Relaxed structures from a DFT study of Cu at the Σ5 (210)[001] symmetric tilt grain boundary in fcc Rh

They can include metastable forms and reference structures, such as a clean host or a free molecule. Learned potentials proposed many of the starting structures, and made any amorphous part.

A periodic cell (CuRh149), relaxed in r2SCAN with the first 25 atoms held:
150
Lattice="9.5015 -4.2492 0 0 8.4984 0 0 0 26.248" pbc="T T T"
Rh 6.651 -1.635 1.146
Rh 0.95 2.614 1.146
Rh 4.751 2.614 1.146
Rh 8.551 2.614 1.146
Rh 2.85 6.863 1.146
Rh 8.551 -3.368 1.787
Rh 2.85 0.881 1.787
Rh 6.651 0.881 1.787
Rh 0.95 5.13 1.787
Rh 4.751 5.13 1.787
Rh 8.551 -3.421 24.378
Rh 2.85 0.828 24.378
Rh 6.651 0.828 24.378
Rh 0.95 5.077 24.378
Rh 4.751 5.077 24.378
Rh 6.651 -1.704 25.025
Rh 0.95 2.545 25.025
Rh 4.751 2.545 25.025
Rh 8.551 2.545 25.025
Rh 2.85 6.794 25.025
Rh 0.95 0.021 26.214
Rh 4.751 0.021 26.214
Rh 8.551 0.021 26.214
Rh 2.85 4.27 26.214
Rh 6.651 4.27 26.214
Rh 4.751 -0.814 2.692
Rh 8.551 -0.815 2.694
Rh 2.852 3.434 2.694
Rh 6.651 3.435 2.692
Rh 0.951 7.685 2.694
Rh 6.651 -2.535 3.578
Rh 0.95 1.716 3.582
Rh 4.75 1.715 3.578
Rh 8.549 1.713 3.579
Rh 2.852 5.963 3.58
Rh 2.848 0.032 4.38
Rh 6.646 0.03 4.387
Rh 0.95 4.281 4.38
Rh 4.755 4.28 4.387
Rh 8.553 4.281 4.38
Rh 4.747 -1.674 5.245
Rh 6.653 2.576 5.245
Rh 8.551 -1.672 5.253
Rh 2.849 2.578 5.253
Rh 0.949 6.826 5.251
Rh 0.95 0.889 6.139
Rh 4.749 0.882 6.125
Rh 8.55 0.879 6.131
Rh 2.851 5.128 6.131
Rh 6.653 5.132 6.125
Rh 2.849 -0.806 6.916
Rh 6.646 -0.811 6.916
Rh 4.754 3.438 6.916
Rh 8.552 3.443 6.915
Rh 0.95 3.45 6.927
Rh 8.553 -2.502 7.801
Rh 2.849 1.748 7.802
Rh 6.652 1.748 7.796
Rh 0.95 5.99 7.804
Rh 4.751 5.997 7.796
Rh 0.95 0.05 8.667
Rh 4.749 0.048 8.665
Rh 8.55 0.042 8.668
Rh 2.851 4.291 8.668
Rh 6.653 4.297 8.665
Cu 0.95 2.621 9.44
Rh 6.66 -1.635 9.457
Rh 4.742 2.614 9.457
Rh 8.55 2.615 9.461
Rh 2.852 6.864 9.46
Rh 6.651 0.887 10.348
Rh 0.949 5.134 10.35
Rh 4.75 5.136 10.348
Rh 8.554 -3.354 10.352
Rh 2.847 0.894 10.352
Rh 4.747 -0.809 11.252
Rh 8.554 -0.818 11.256
Rh 2.847 3.432 11.255
Rh 6.654 3.44 11.252
Rh 0.95 7.697 11.252
Rh 6.641 -2.522 11.9
Rh 4.761 1.728 11.9
Rh 8.549 1.716 11.894
Rh 0.95 1.753 11.864
Rh 2.852 5.965 11.894
Rh 2.86 -0.025 13.099
Rh 6.661 -0.01 13.087
Rh 0.951 4.245 13.084
Rh 4.743 4.239 13.087
Rh 8.544 4.224 13.099
Rh 0.949 1.635 14.244
Rh 6.649 -2.618 14.267
Rh 4.752 1.631 14.267
Rh 8.552 1.64 14.267
Rh 2.849 5.889 14.267
Rh 4.755 -0.882 14.903
Rh 8.552 -0.881 14.896
Rh 2.851 3.368 14.896
Rh 6.649 3.368 14.904
Rh 0.951 7.62 14.904
Rh 8.552 -3.432 15.807
Rh 2.849 0.817 15.807
Rh 6.653 0.819 15.814
Rh 0.95 5.068 15.812
Rh 4.748 5.068 15.814
Rh 6.651 -1.709 16.696
Rh 0.95 2.534 16.68
Rh 4.75 2.54 16.696
Rh 8.551 2.54 16.699
Rh 2.85 6.79 16.699
Rh 0.95 -0.025 17.496
Rh 4.75 -0.025 17.497
Rh 8.553 -0.028 17.495
Rh 2.849 4.222 17.495
Rh 6.652 4.224 17.497
Rh 8.553 -2.571 18.364
Rh 2.849 1.679 18.365
Rh 6.651 1.679 18.367
Rh 0.95 5.927 18.367
Rh 4.75 5.928 18.367
Rh 2.85 -0.875 19.248
Rh 6.651 -0.875 19.245
Rh 0.95 3.373 19.244
Rh 4.751 3.374 19.245
Rh 8.552 3.374 19.248
Rh 0.95 0.813 20.033
Rh 4.75 0.813 20.033
Rh 8.552 0.812 20.032
Rh 2.851 5.061 20.032
Rh 6.652 5.063 20.033
Rh 4.751 -1.738 20.917
Rh 8.552 -1.738 20.916
Rh 2.851 2.511 20.916
Rh 6.651 2.511 20.917
Rh 0.951 6.76 20.918
Rh 2.85 -0.035 21.787
Rh 6.651 -0.035 21.786
Rh 0.95 4.214 21.786
Rh 4.751 4.214 21.785
Rh 8.551 4.214 21.786
Rh 6.651 -2.6 22.582
Rh 0.951 1.649 22.583
Rh 4.751 1.649 22.583
Rh 8.552 1.649 22.582
Rh 2.851 5.898 22.582
Rh 4.751 -0.873 23.473
Rh 8.552 -0.874 23.472
Rh 2.851 3.376 23.472
Rh 6.651 3.376 23.472
Rh 0.95 7.625 23.473

A periodic cell (CuRh149), relaxed in r2SCAN with the first 25 atoms held:
150
Lattice="9.5015 -4.2492 0 0 8.4984 0 0 0 26.248" pbc="T T T"
Rh 6.651 -1.635 1.146
Rh 0.95 2.614 1.146
Rh 4.751 2.614 1.146
Rh 8.551 2.614 1.146
Rh 2.85 6.863 1.146
Rh 8.551 -3.368 1.787
Rh 2.85 0.881 1.787
Rh 6.651 0.881 1.787
Rh 0.95 5.13 1.787
Rh 4.751 5.13 1.787
Rh 8.551 -3.421 24.378
Rh 2.85 0.828 24.378
Rh 6.651 0.828 24.378
Rh 0.95 5.077 24.378
Rh 4.751 5.077 24.378
Rh 6.651 -1.704 25.025
Rh 0.95 2.545 25.025
Rh 4.751 2.545 25.025
Rh 8.551 2.545 25.025
Rh 2.85 6.794 25.025
Rh 0.95 0.021 26.214
Rh 4.751 0.021 26.214
Rh 8.551 0.021 26.214
Rh 2.85 4.27 26.214
Rh 6.651 4.27 26.214
Rh 4.751 -0.82 2.695
Rh 8.551 -0.82 2.695
Rh 2.851 3.43 2.695
Rh 6.651 3.429 2.695
Rh 0.95 7.679 2.695
Rh 6.651 -2.542 3.58
Rh 0.95 1.707 3.58
Rh 4.751 1.707 3.58
Rh 8.551 1.707 3.58
Rh 2.85 5.956 3.58
Rh 2.85 0.022 4.381
Rh 6.65 0.022 4.381
Rh 0.95 4.271 4.381
Rh 4.751 4.271 4.381
Rh 8.551 4.271 4.381
Rh 6.65 2.565 5.25
Rh 0.949 6.814 5.25
Rh 4.75 -1.684 5.25
Rh 8.551 -1.684 5.251
Rh 2.85 2.565 5.251
Rh 0.95 0.869 6.13
Rh 4.75 0.87 6.13
Rh 8.552 0.868 6.13
Rh 2.85 5.118 6.131
Rh 6.652 5.119 6.13
Rh 2.85 -0.82 6.917
Rh 6.651 -0.821 6.919
Rh 0.95 3.427 6.92
Rh 4.751 3.428 6.919
Rh 8.551 3.429 6.917
Rh 8.553 -2.519 7.801
Rh 2.849 1.73 7.801
Rh 6.652 1.73 7.799
Rh 0.951 5.979 7.799
Rh 4.751 5.979 7.799
Rh 0.95 0.026 8.669
Rh 4.75 0.026 8.668
Rh 8.553 0.023 8.67
Rh 2.849 4.273 8.671
Rh 6.651 4.275 8.668
Rh 6.651 -1.659 9.467
Rh 0.95 2.584 9.483
Rh 4.751 2.59 9.468
Rh 8.552 2.59 9.464
Rh 2.85 6.84 9.465
Rh 8.551 -3.386 10.357
Rh 2.85 0.863 10.357
Rh 6.652 0.865 10.351
Rh 0.95 5.114 10.354
Rh 4.748 5.114 10.351
Rh 4.753 -0.838 11.261
Rh 8.551 -0.837 11.267
Rh 2.851 3.412 11.267
Rh 6.649 3.411 11.261
Rh 0.95 7.662 11.261
Rh 6.649 -2.565 11.902
Rh 0.95 1.684 11.922
Rh 4.753 1.684 11.902
Rh 8.553 1.692 11.903
Rh 2.85 5.942 11.903
Rh 2.859 -0.018 13.079
Rh 6.66 -0.013 13.09
Rh 0.951 4.242 13.09
Rh 4.744 4.237 13.091
Rh 8.545 4.231 13.079
Rh 6.641 -2.575 14.271
Rh 0.949 1.704 14.304
Rh 4.758 1.674 14.271
Rh 8.548 1.665 14.275
Rh 2.852 5.914 14.275
Rh 4.748 -0.853 14.913
Rh 8.555 -0.86 14.91
Rh 2.848 3.389 14.91
Rh 6.654 3.396 14.912
Rh 0.95 7.656 14.912
Rh 8.554 -3.402 15.815
Rh 2.847 0.848 15.815
Rh 6.65 0.84 15.818
Rh 0.95 5.088 15.816
Rh 4.75 5.089 15.818
Rh 6.659 -1.685 16.707
Cu 0.95 2.572 16.726
Rh 4.741 2.564 16.708
Rh 8.55 2.565 16.703
Rh 2.851 6.814 16.703
Rh 0.95 -0.001 17.498
Rh 4.749 -0.003 17.5
Rh 8.55 -0.008 17.497
Rh 2.851 4.241 17.497
Rh 6.654 4.246 17.5
Rh 8.553 -2.554 18.365
Rh 2.848 1.696 18.365
Rh 6.651 1.697 18.37
Rh 0.95 5.938 18.363
Rh 4.751 5.946 18.37
Rh 2.85 -0.861 19.249
Rh 6.647 -0.866 19.249
Rh 0.949 3.396 19.239
Rh 4.755 3.383 19.249
Rh 8.552 3.388 19.249
Rh 0.951 0.833 20.024
Rh 4.749 0.826 20.037
Rh 8.55 0.823 20.033
Rh 2.851 5.072 20.032
Rh 6.653 5.076 20.038
Rh 4.748 -1.728 20.922
Rh 8.552 -1.726 20.915
Rh 2.85 2.524 20.915
Rh 6.654 2.522 20.922
Rh 0.95 6.772 20.917
Rh 2.848 -0.025 21.787
Rh 6.646 -0.027 21.78
Rh 0.95 4.224 21.788
Rh 4.755 4.223 21.78
Rh 8.553 4.224 21.787
Rh 6.651 -2.593 22.585
Rh 0.95 1.658 22.58
Rh 4.75 1.657 22.585
Rh 8.55 1.656 22.583
Rh 2.853 5.905 22.583
Rh 4.751 -0.868 23.475
Rh 8.551 -0.869 23.474
Rh 2.852 3.38 23.473
Rh 6.651 3.381 23.475
Rh 0.951 7.631 23.473

A periodic cell (CuRh149), relaxed in r2SCAN with the first 25 atoms held:
150
Lattice="9.5015 -4.2492 0 0 8.4984 0 0 0 26.248" pbc="T T T"
Rh 6.651 -1.635 1.146
Rh 0.95 2.614 1.146
Rh 4.751 2.614 1.146
Rh 8.551 2.614 1.146
Rh 2.85 6.863 1.146
Rh 8.551 -3.368 1.787
Rh 2.85 0.881 1.787
Rh 6.651 0.881 1.787
Rh 0.95 5.13 1.787
Rh 4.751 5.13 1.787
Rh 8.551 -3.421 24.378
Rh 2.85 0.828 24.378
Rh 6.651 0.828 24.378
Rh 0.95 5.077 24.378
Rh 4.751 5.077 24.378
Rh 6.651 -1.704 25.025
Rh 0.95 2.545 25.025
Rh 4.751 2.545 25.025
Rh 8.551 2.545 25.025
Rh 2.85 6.794 25.025
Rh 0.95 0.021 26.214
Rh 4.751 0.021 26.214
Rh 8.551 0.021 26.214
Rh 2.85 4.27 26.214
Rh 6.651 4.27 26.214
Rh 4.751 -0.817 2.695
Rh 8.552 -0.819 2.697
Rh 2.851 3.431 2.697
Rh 6.651 3.432 2.696
Rh 0.95 7.68 2.696
Rh 6.651 -2.539 3.582
Rh 0.95 1.71 3.582
Rh 4.75 1.71 3.582
Rh 8.551 1.709 3.582
Rh 2.85 5.958 3.582
Rh 2.849 0.026 4.382
Rh 6.65 0.025 4.383
Rh 0.95 4.274 4.386
Rh 4.751 4.275 4.383
Rh 8.552 4.275 4.382
Rh 4.75 -1.679 5.252
Rh 8.552 -1.679 5.254
Rh 2.849 2.57 5.254
Rh 6.651 2.57 5.252
Rh 0.95 6.819 5.252
Rh 0.95 0.875 6.133
Rh 4.75 0.876 6.133
Rh 8.552 0.873 6.135
Rh 2.85 5.123 6.135
Rh 6.652 5.125 6.133
Rh 2.85 -0.814 6.918
Rh 6.65 -0.814 6.921
Rh 0.95 3.432 6.933
Rh 4.752 3.436 6.92
Rh 8.552 3.436 6.918
Rh 8.552 -2.511 7.808
Rh 2.85 1.738 7.807
Rh 6.652 1.738 7.801
Rh 0.951 5.986 7.802
Rh 4.751 5.987 7.801
Rh 0.95 0.035 8.674
Rh 4.746 0.037 8.673
Rh 8.551 0.031 8.678
Rh 2.851 4.28 8.678
Rh 6.657 4.287 8.673
Rh 6.649 -1.647 9.47
Rh 0.951 2.593 9.49
Rh 4.754 2.603 9.47
Rh 8.553 2.601 9.465
Rh 2.849 6.85 9.465
Rh 8.559 -3.375 10.373
Rh 2.841 0.874 10.372
Rh 6.65 0.876 10.354
Rh 0.95 5.121 10.354
Rh 4.751 5.126 10.354
Rh 4.748 -0.824 11.264
Rh 8.554 -0.826 11.281
Rh 2.848 3.424 11.28
Rh 6.654 3.425 11.264
Rh 0.95 7.676 11.274
Rh 6.647 -2.541 11.903
Rh 0.951 1.69 11.95
Rh 4.754 1.708 11.903
Rh 8.555 1.706 11.902
Rh 2.848 5.955 11.903
Rh 2.842 -0.001 13.073
Rh 6.644 -0.01 13.082
Rh 0.951 4.229 13.088
Rh 4.759 4.239 13.082
Rh 8.561 4.247 13.074
Rh 6.657 -2.594 14.27
Cu 0.949 1.704 14.313
Rh 4.743 1.655 14.27
Rh 8.547 1.658 14.266
Rh 2.853 5.907 14.266
Rh 4.747 -0.862 14.899
Rh 8.535 -0.861 14.907
Rh 2.867 3.388 14.907
Rh 6.657 3.388 14.899
Rh 0.951 7.631 14.917
Rh 8.556 -3.42 15.795
Rh 2.845 0.829 15.795
Rh 6.649 0.833 15.812
Rh 0.949 5.071 15.801
Rh 4.753 5.082 15.812
Rh 6.646 -1.701 16.696
Rh 4.756 2.548 16.696
Rh 0.949 2.553 16.689
Rh 8.553 2.556 16.695
Rh 2.848 6.805 16.695
Rh 0.951 -0.006 17.48
Rh 4.748 -0.012 17.5
Rh 8.551 -0.017 17.489
Rh 2.851 4.232 17.489
Rh 6.654 4.237 17.5
Rh 8.553 -2.56 18.356
Rh 2.848 1.69 18.356
Rh 6.654 1.689 18.368
Rh 0.95 5.939 18.363
Rh 4.748 5.938 18.369
Rh 2.849 -0.865 19.245
Rh 6.645 -0.864 19.237
Rh 0.95 3.383 19.239
Rh 4.756 3.385 19.237
Rh 8.553 3.385 19.245
Rh 0.95 0.823 20.027
Rh 4.749 0.824 20.034
Rh 8.55 0.82 20.029
Rh 2.852 5.069 20.029
Rh 6.653 5.073 20.035
Rh 4.75 -1.731 20.918
Rh 8.551 -1.731 20.914
Rh 2.851 2.518 20.913
Rh 6.653 2.518 20.917
Rh 0.95 6.768 20.914
Rh 2.85 -0.029 21.785
Rh 6.651 -0.03 21.783
Rh 0.95 4.217 21.776
Rh 4.75 4.219 21.783
Rh 8.552 4.22 21.784
Rh 6.651 -2.596 22.581
Rh 0.95 1.651 22.584
Rh 4.751 1.654 22.581
Rh 8.552 1.653 22.582
Rh 2.85 5.902 22.582
Rh 4.751 -0.871 23.472
Rh 8.552 -0.872 23.47
Rh 2.851 3.378 23.47
Rh 6.652 3.378 23.472
Rh 0.951 7.626 23.472

A periodic cell (CuRh149), relaxed in r2SCAN with the first 25 atoms held:
150
Lattice="9.5015 -4.2492 0 0 8.4984 0 0 0 26.248" pbc="T T T"
Rh 6.651 -1.635 1.146
Rh 0.95 2.614 1.146
Rh 4.751 2.614 1.146
Rh 8.551 2.614 1.146
Rh 2.85 6.863 1.146
Rh 8.551 -3.368 1.787
Rh 2.85 0.881 1.787
Rh 6.651 0.881 1.787
Rh 0.95 5.13 1.787
Rh 4.751 5.13 1.787
Rh 8.551 -3.421 24.378
Rh 2.85 0.828 24.378
Rh 6.651 0.828 24.378
Rh 0.95 5.077 24.378
Rh 4.751 5.077 24.378
Rh 6.651 -1.704 25.025
Rh 0.95 2.545 25.025
Rh 4.751 2.545 25.025
Rh 8.551 2.545 25.025
Rh 2.85 6.794 25.025
Rh 0.95 0.021 26.214
Rh 4.751 0.021 26.214
Rh 8.551 0.021 26.214
Rh 2.85 4.27 26.214
Rh 6.651 4.27 26.214
Rh 4.751 -0.816 2.695
Rh 8.552 -0.817 2.697
Rh 2.85 3.433 2.697
Rh 6.652 3.433 2.695
Rh 0.95 7.681 2.695
Rh 6.65 -2.537 3.581
Rh 0.95 1.71 3.579
Rh 4.751 1.713 3.581
Rh 8.552 1.711 3.581
Rh 2.849 5.96 3.581
Rh 2.849 0.029 4.382
Rh 6.651 0.028 4.384
Rh 0.95 4.275 4.391
Rh 4.75 4.277 4.384
Rh 8.552 4.279 4.383
Rh 4.749 -1.675 5.25
Rh 6.652 2.575 5.25
Rh 8.55 -1.675 5.254
Rh 2.85 2.574 5.254
Rh 0.95 6.824 5.253
Rh 0.951 0.882 6.136
Rh 4.75 0.882 6.128
Rh 8.551 0.878 6.134
Rh 2.852 5.127 6.134
Rh 6.653 5.131 6.128
Rh 2.848 -0.808 6.919
Rh 6.645 -0.807 6.927
Rh 0.95 3.439 6.928
Rh 4.756 3.442 6.927
Rh 8.553 3.442 6.919
Rh 8.554 -2.506 7.811
Rh 2.849 1.744 7.811
Rh 6.655 1.744 7.797
Rh 0.951 5.993 7.803
Rh 4.748 5.992 7.797
Rh 0.95 0.049 8.686
Rh 4.748 0.041 8.664
Rh 8.551 0.037 8.677
Rh 2.851 4.286 8.677
Rh 6.654 4.29 8.664
Rh 6.645 -1.648 9.468
Rh 0.95 2.607 9.478
Rh 4.757 2.601 9.468
Rh 8.554 2.609 9.468
Rh 2.848 6.859 9.468
Rh 8.553 -3.372 10.371
Rh 2.848 0.878 10.371
Rh 6.648 0.884 10.353
Rh 0.95 5.121 10.366
Rh 4.754 5.133 10.352
Rh 0.95 7.678 11.247
Rh 4.747 -0.814 11.265
Rh 8.534 -0.813 11.256
Rh 2.869 3.436 11.255
Rh 6.655 3.435 11.265
Rh 6.656 -2.534 11.901
Rh 4.746 1.715 11.901
Rh 8.547 1.716 11.904
Cu 0.951 1.751 11.855
Rh 2.856 5.965 11.903
Rh 2.848 -0.009 13.102
Rh 6.645 -0.012 13.097
Rh 0.952 4.218 13.087
Rh 4.759 4.238 13.097
Rh 8.555 4.24 13.102
Rh 0.949 1.643 14.217
Rh 6.648 -2.598 14.268
Rh 8.554 1.649 14.267
Rh 4.752 1.651 14.268
Rh 2.846 5.898 14.267
Rh 4.749 -0.871 14.901
Rh 8.555 -0.872 14.884
Rh 2.848 3.377 14.884
Rh 6.654 3.378 14.902
Rh 0.951 7.633 14.889
Rh 8.561 -3.423 15.793
Rh 2.84 0.826 15.793
Rh 6.65 0.827 15.812
Rh 0.95 5.073 15.812
Rh 4.751 5.077 15.812
Rh 6.649 -1.699 16.695
Rh 0.95 2.541 16.676
Rh 8.553 2.549 16.698
Rh 4.753 2.55 16.695
Rh 2.848 6.798 16.698
Rh 0.95 -0.018 17.491
Rh 4.745 -0.016 17.492
Rh 8.551 -0.022 17.488
Rh 2.851 4.228 17.488
Rh 6.657 4.234 17.492
Rh 8.552 -2.565 18.36
Rh 2.849 1.685 18.36
Rh 6.651 1.685 18.365
Rh 0.95 5.933 18.365
Rh 4.75 5.934 18.365
Rh 2.85 -0.869 19.246
Rh 6.65 -0.87 19.244
Rh 0.95 3.376 19.232
Rh 4.751 3.38 19.244
Rh 8.552 3.38 19.246
Rh 0.95 0.817 20.03
Rh 4.75 0.818 20.03
Rh 8.552 0.816 20.029
Rh 2.851 5.065 20.028
Rh 6.652 5.068 20.03
Rh 4.751 -1.734 20.916
Rh 8.552 -1.734 20.913
Rh 2.85 2.515 20.913
Rh 6.651 2.515 20.916
Rh 0.951 6.763 20.915
Rh 2.849 -0.032 21.785
Rh 6.65 -0.032 21.785
Rh 0.95 4.216 21.782
Rh 4.751 4.217 21.785
Rh 8.552 4.217 21.785
Rh 6.652 -2.598 22.581
Rh 0.95 1.652 22.58
Rh 4.751 1.651 22.581
Rh 8.552 1.651 22.581
Rh 2.851 5.9 22.581
Rh 4.751 -0.872 23.472
Rh 8.552 -0.873 23.47
Rh 2.851 3.376 23.47
Rh 6.652 3.377 23.471
Rh 0.95 7.626 23.472

A periodic cell (CuRh150), relaxed in r2SCAN with the first 25 atoms held:
151
Lattice="9.5015 -4.2492 0 0 8.4984 0 0 0 26.248" pbc="T T T"
Rh 6.651 -1.635 1.146
Rh 0.95 2.614 1.146
Rh 4.751 2.614 1.146
Rh 8.551 2.614 1.146
Rh 2.85 6.863 1.146
Rh 8.551 -3.368 1.787
Rh 2.85 0.881 1.787
Rh 6.651 0.881 1.787
Rh 0.95 5.13 1.787
Rh 4.751 5.13 1.787
Rh 8.551 -3.421 24.378
Rh 2.85 0.828 24.378
Rh 6.651 0.828 24.378
Rh 0.95 5.077 24.378
Rh 4.751 5.077 24.378
Rh 6.651 -1.704 25.025
Rh 0.95 2.545 25.025
Rh 4.751 2.545 25.025
Rh 8.551 2.545 25.025
Rh 2.85 6.794 25.025
Rh 0.95 0.021 26.214
Rh 4.751 0.021 26.214
Rh 8.551 0.021 26.214
Rh 2.85 4.27 26.214
Rh 6.651 4.27 26.214
Rh 4.751 -0.817 2.683
Rh 8.55 -0.82 2.685
Rh 2.851 3.428 2.685
Rh 6.652 3.429 2.685
Rh 0.95 7.681 2.684
Rh 6.65 -2.544 3.566
Rh 0.948 1.704 3.57
Rh 4.751 1.704 3.57
Rh 8.552 1.705 3.566
Rh 2.85 5.957 3.557
Rh 2.85 0.02 4.367
Rh 6.651 0.02 4.368
Rh 0.949 4.269 4.36
Rh 4.75 4.269 4.36
Rh 8.55 4.27 4.368
Rh 4.749 -1.683 5.228
Rh 8.549 -1.687 5.233
Rh 2.849 2.561 5.231
Rh 6.652 2.562 5.233
Rh 0.95 6.816 5.228
Rh 0.95 0.866 6.112
Rh 4.751 0.866 6.112
Rh 8.555 0.867 6.101
Rh 2.851 5.126 6.078
Rh 6.647 5.116 6.101
Rh 2.85 -0.823 6.898
Rh 6.649 -0.822 6.897
Rh 0.952 3.426 6.882
Rh 4.748 3.426 6.882
Rh 8.553 3.427 6.897
Rh 8.547 -2.526 7.771
Rh 2.85 1.721 7.778
Rh 6.656 1.723 7.771
Rh 0.952 5.983 7.766
Rh 4.749 5.983 7.766
Rh 8.558 0.021 8.624
Rh 2.85 4.29 8.576
Rh 6.644 4.27 8.624
Rh 0.954 0.022 8.651
Rh 4.747 0.022 8.651
Rh 6.647 -1.668 9.439
Rh 0.939 2.584 9.421
Rh 4.761 2.584 9.42
Rh 8.554 2.581 9.438
Rh 2.85 6.838 9.447
Rh 8.524 -3.403 10.303
Rh 6.677 0.846 10.302
Rh 0.939 5.115 10.312
Rh 4.761 5.116 10.311
Rh 2.849 0.854 10.358
Rh 2.851 3.47 11.012
Rh 4.756 -0.852 11.24
Rh 8.536 -0.843 11.224
Rh 6.665 3.406 11.224
Rh 0.944 7.646 11.241
Rh 6.648 -2.568 11.893
Rh 0.847 1.666 11.865
Rh 4.852 1.666 11.864
Rh 8.553 1.681 11.892
Rh 2.85 5.916 11.89
Rh 2.853 -0.153 13.103
Rh 6.663 -0.036 13.086
Cu 2.849 2.38 13.075
Rh 0.921 4.237 13.082
Rh 4.781 4.237 13.082
Rh 8.541 4.211 13.087
Rh 6.649 -2.615 14.277
Rh 0.866 1.618 14.302
Rh 4.833 1.618 14.302
Rh 8.551 1.635 14.277
Rh 2.849 5.87 14.278
Rh 4.758 -0.892 14.93
Rh 8.541 -0.882 14.938
Rh 6.662 3.367 14.939
Rh 0.944 7.606 14.93
Rh 2.851 3.428 15.158
Rh 2.85 0.811 15.814
Rh 8.527 -3.442 15.859
Rh 6.675 0.807 15.858
Rh 0.94 5.075 15.851
Rh 4.761 5.076 15.853
Rh 6.649 -1.713 16.724
Rh 0.938 2.538 16.744
Rh 4.762 2.538 16.744
Rh 8.552 2.536 16.724
Rh 2.85 6.791 16.718
Rh 0.953 -0.025 17.517
Rh 4.748 -0.025 17.517
Rh 8.558 -0.026 17.538
Rh 6.645 4.223 17.538
Rh 2.85 4.244 17.592
Rh 8.547 -2.573 18.395
Rh 2.85 1.674 18.39
Rh 6.655 1.676 18.395
Rh 0.951 5.935 18.4
Rh 4.749 5.935 18.401
Rh 2.85 -0.874 19.267
Rh 6.65 -0.873 19.268
Rh 0.952 3.376 19.282
Rh 4.749 3.376 19.282
Rh 8.552 3.376 19.268
Rh 0.95 0.813 20.052
Rh 4.751 0.813 20.052
Rh 8.555 0.814 20.061
Rh 2.851 5.074 20.085
Rh 6.647 5.063 20.061
Rh 4.751 -1.734 20.939
Rh 8.55 -1.738 20.934
Rh 2.851 2.51 20.937
Rh 6.653 2.511 20.934
Rh 0.951 6.765 20.939
Rh 2.85 -0.034 21.8
Rh 6.652 -0.034 21.799
Rh 0.95 4.215 21.807
Rh 4.751 4.215 21.807
Rh 8.55 4.215 21.799
Rh 6.65 -2.6 22.596
Rh 0.949 1.648 22.593
Rh 4.752 1.648 22.593
Rh 8.553 1.649 22.596
Rh 2.851 5.902 22.605
Rh 4.752 -0.87 23.485
Rh 8.551 -0.873 23.483
Rh 2.851 3.376 23.483
Rh 6.652 3.376 23.483
Rh 0.95 7.628 23.484
